Relaxed structures: InAs0.875Sb0.125/AlAs0.25Sb0.75 on GaSb(001)

Each layer is strained to the substrate's lattice, and an alloy is one quasirandom cell.

A superlattice of the two layers (Al24As27In24Sb21), relaxed in r2SCAN:
96
Lattice="8.6394 0 0 0 8.6394 0 0 0 36.4263" pbc="T T T"
In 0.127 4.242 0.623
In 4.179 4.337 0.712
In 0.008 0.059 0.777
In 4.324 8.629 0.869
Sb 6.495 4.322 2.245
As 2.142 0.003 2.346
As 6.507 0.008 2.343
As 2.128 4.314 2.334
In 6.468 2.106 3.92
In 2.17 2.158 3.867
In 2.134 6.48 3.868
In 6.507 6.544 3.922
As 0.012 2.153 5.386
As 4.306 2.153 5.428
As 0.014 6.487 5.446
As 4.308 6.487 5.399
In 0.009 0.029 6.931
In 0.001 4.291 6.922
In 4.321 4.328 6.94
In 4.311 8.632 6.95
As 2.146 0.023 8.454
As 6.493 0.02 8.456
As 2.148 4.299 8.459
As 6.494 4.298 8.456
In 2.077 6.49 9.928
In 6.57 6.478 9.942
In 2.158 2.149 10.014
In 6.482 2.16 10.025
As 0.012 6.497 11.549
As 0.008 2.149 11.554
As 4.312 2.138 11.551
Sb 4.315 6.489 11.556
In 0.001 0.004 13.114
In 4.241 4.219 13.14
In 0.062 4.323 13.053
In 4.323 0.086 13.201
As 2.141 0.015 14.674
As 6.5 0.017 14.693
As 2.131 4.308 14.687
Sb 6.494 4.313 14.755
In 2.13 2.155 16.212
In 2.171 6.489 16.195
In 6.463 6.605 16.337
In 6.502 2.044 16.354
As 0.047 2.121 17.839
As 4.268 2.121 17.796
As 0.046 6.522 17.787
As 4.268 6.519 17.837
Al 0.015 4.337 19.026
Al 4.302 4.299 19.055
Al 4.188 0.022 19.173
Al 0.123 8.625 19.15
As 2.138 0.015 20.618
Sb 6.491 0.009 20.565
Sb 2.141 4.317 20.593
Sb 6.496 4.308 20.563
Al 2.152 6.587 22.018
Al 2.059 2.068 22.062
Al 6.594 2.152 22.127
Al 6.479 6.483 22.085
As 0.02 2.142 23.535
Sb 4.311 2.146 23.523
Sb 0.014 6.49 23.602
Sb 4.3 6.494 23.6
Al 0 0.132 25.021
Al 0.015 4.181 25.001
Al 4.322 0.037 25.114
Al 4.307 4.282 25.091
Sb 2.138 0.063 26.609
Sb 6.504 0.063 26.612
Sb 2.138 4.252 26.606
Sb 6.501 4.256 26.606
Al 2.143 6.477 28.045
Al 6.497 6.489 28.067
Al 2.158 2.159 28.247
Al 6.48 2.147 28.262
As 0.013 2.144 29.586
As 4.304 2.145 29.585
Sb 0.013 6.491 29.604
Sb 4.307 6.491 29.598
Al 0.085 0.116 31.042
Al 0.008 4.2 30.983
Al 4.313 4.186 31.004
Al 4.227 0.132 31.061
As 2.141 0.082 32.461
Sb 6.491 0.065 32.517
Sb 6.495 4.25 32.536
Sb 2.147 4.272 32.54
Al 2.157 6.635 33.842
Al 2.065 2.034 34.026
Al 6.475 6.486 33.978
Al 6.599 2.146 34.165
Sb 0.043 6.525 35.437
Sb 4.271 6.538 35.444
As 0.056 2.099 35.5
Sb 4.288 2.108 35.504
